Relaxed structures: Nb2C

In Nb2C, one C atom in 9 (site 2 of 2) was replaced by B or N. All runs used one cell of 27 atoms, in which the atoms and the lattice relaxed.

Nb2C (P-31m), relaxed in optPBE-vdW (VASP):
{"group": "P-31m", "cell": {"a": 5.45, "c": 4.967}, "sites": [["C", "1a", 0, 0, 0], ["C", "2d", "1/3", "2/3", 0.5], ["Nb", "6k", 0, 0.3372, 0.2493]]}

Nb2C (P-31m), relaxed in r2SCAN+SOC (our DFT code):
{"group": "P-31m", "cell": {"a": 5.431, "c": 4.948}, "sites": [["C", "1a", 0, 0, 0], ["C", "2d", "1/3", "2/3", 0.5], ["Nb", "6k", 0, 0.3375, 0.2491]]}

Nb2C (P-31m), relaxed in HSE06 (our DFT code):
{"group": "P-31m", "cell": {"a": 5.401, "c": 4.919}, "sites": [["C", "1a", 0, 0, 0], ["C", "2d", "1/3", "2/3", 0.5], ["Nb", "6k", 0, 0.3383, 0.2488]]}

B substituting for C (site 2 of 2) in Nb2C (P-31m), 1 in 9, relaxed in r2SCAN (our DFT code):
{"group": "R32", "cell": {"a": 9.429, "c": 14.881}, "sites": [["B", "3b", 0, 0, 0.5], ["C", "6c", 0, 0, 0.1665], ["C", "9d", 0, 0.6656, 0], ["C", "9e", 0, 0.3347, 0.5], ["Nb", "18f", 0.1083, 0.2247, 0.5851], ["Nb", "18f", 0.1089, 0.2211, 0.2496], ["Nb", "18f", 0.1093, 0.2209, 0.9166]]}

B substituting for C (site 2 of 2) in Nb2C (P-31m), 1 in 9, relaxed in PBEsol (our DFT code):
{"group": "R32", "cell": {"a": 9.354, "c": 14.8}, "sites": [["B", "3a", 0, 0, 0], ["C", "6c", 0, 0, 0.3335], ["C", "9d", 0, 0.3346, 0], ["C", "9e", 0, 0.6657, 0.5], ["Nb", "18f", 0.1081, 0.5505, 0.7516], ["Nb", "18f", 0.1095, 0.2214, 0.7493], ["Nb", "18f", 0.1098, 0.2211, 0.4163]]}

B substituting for C (site 2 of 2) in Nb2C (P-31m), 1 in 9, relaxed in optPBE-vdW (VASP):
{"group": "R32", "cell": {"a": 9.462, "c": 14.936}, "sites": [["B", "3a", 0, 0, 0], ["C", "6c", 0, 0, 0.3335], ["C", "9d", 0, 0.3346, 0], ["C", "9e", 0, 0.6657, 0.5], ["Nb", "18f", 0.1084, 0.5504, 0.7518], ["Nb", "18f", 0.1092, 0.2212, 0.7495], ["Nb", "18f", 0.1096, 0.221, 0.4165]]}

B substituting for C (site 2 of 2) in Nb2C (P-31m), 1 in 9, relaxed in r2SCAN+SOC (our DFT code):
{"group": "R32", "cell": {"a": 9.428, "c": 14.885}, "sites": [["B", "3b", 0, 0, 0.5], ["C", "6c", 0, 0, 0.1665], ["C", "9d", 0, 0.6656, 0], ["C", "9e", 0, 0.3347, 0.5], ["Nb", "18f", 0.1084, 0.2247, 0.5851], ["Nb", "18f", 0.109, 0.2211, 0.2495], ["Nb", "18f", 0.1094, 0.2209, 0.9166]]}

B substituting for C (site 2 of 2) in Nb2C (P-31m), 1 in 9, relaxed in HSE06 (our DFT code):
{"group": "R32", "cell": {"a": 9.376, "c": 14.801}, "sites": [["B", "3a", 0, 0, 0], ["C", "6c", 0, 0, 0.3336], ["C", "9d", 0, 0.3346, 0], ["C", "9e", 0, 0.6657, 0.5], ["Nb", "18f", 0.1079, 0.2247, 0.0853], ["Nb", "18f", 0.1088, 0.221, 0.7495], ["Nb", "18f", 0.1089, 0.2207, 0.4166]]}

N substituting for C (site 2 of 2) in Nb2C (P-31m), 1 in 9, relaxed in r2SCAN (our DFT code):
{"group": "R32", "cell": {"a": 9.39, "c": 14.827}, "sites": [["C", "6c", 0, 0, 0.3332], ["C", "9d", 0, 0.3324, 0], ["C", "9e", 0, 0.6672, 0.5], ["N", "3a", 0, 0, 0], ["Nb", "18f", 0.1072, 0.2206, 0.4172], ["Nb", "18f", 0.1079, 0.2208, 0.7506], ["Nb", "18f", 0.1096, 0.22, 0.0833]]}

N substituting for C (site 2 of 2) in Nb2C (P-31m), 1 in 9, relaxed in PBEsol (our DFT code):
{"group": "R32", "cell": {"a": 9.31, "c": 14.762}, "sites": [["C", "6c", 0, 0, 0.1668], ["C", "9d", 0, 0.6672, 0], ["C", "9e", 0, 0.3325, 0.5], ["N", "3b", 0, 0, 0.5], ["Nb", "18f", 0.1079, 0.2209, 0.9168], ["Nb", "18f", 0.1085, 0.2211, 0.2502], ["Nb", "18f", 0.11, 0.2202, 0.5829]]}

N substituting for C (site 2 of 2) in Nb2C (P-31m), 1 in 9, relaxed in optPBE-vdW (VASP):
{"group": "R32", "cell": {"a": 9.421, "c": 14.896}, "sites": [["C", "6c", 0, 0, 0.1668], ["C", "9d", 0, 0.6672, 0], ["C", "9e", 0, 0.3324, 0.5], ["N", "3b", 0, 0, 0.5], ["Nb", "18f", 0.1075, 0.2208, 0.9171], ["Nb", "18f", 0.1082, 0.2209, 0.2504], ["Nb", "18f", 0.1098, 0.2202, 0.5833]]}

N substituting for C (site 2 of 2) in Nb2C (P-31m), 1 in 9, relaxed in r2SCAN+SOC (our DFT code):
{"group": "R32", "cell": {"a": 9.39, "c": 14.825}, "sites": [["C", "6c", 0, 0, 0.3332], ["C", "9d", 0, 0.3324, 0], ["C", "9e", 0, 0.6672, 0.5], ["N", "3a", 0, 0, 0], ["Nb", "18f", 0.1072, 0.2206, 0.4172], ["Nb", "18f", 0.1079, 0.2208, 0.7506], ["Nb", "18f", 0.1095, 0.2199, 0.0834]]}

N substituting for C (site 2 of 2) in Nb2C (P-31m), 1 in 9, relaxed in HSE06 (our DFT code):
{"group": "R32", "cell": {"a": 9.339, "c": 14.734}, "sites": [["C", "6c", 0, 0, 0.1668], ["C", "9d", 0, 0.6671, 0], ["C", "9e", 0, 0.3324, 0.5], ["N", "3b", 0, 0, 0.5], ["Nb", "18f", 0.1069, 0.2204, 0.9172], ["Nb", "18f", 0.1075, 0.2206, 0.2506], ["Nb", "18f", 0.1091, 0.2197, 0.5834]]}
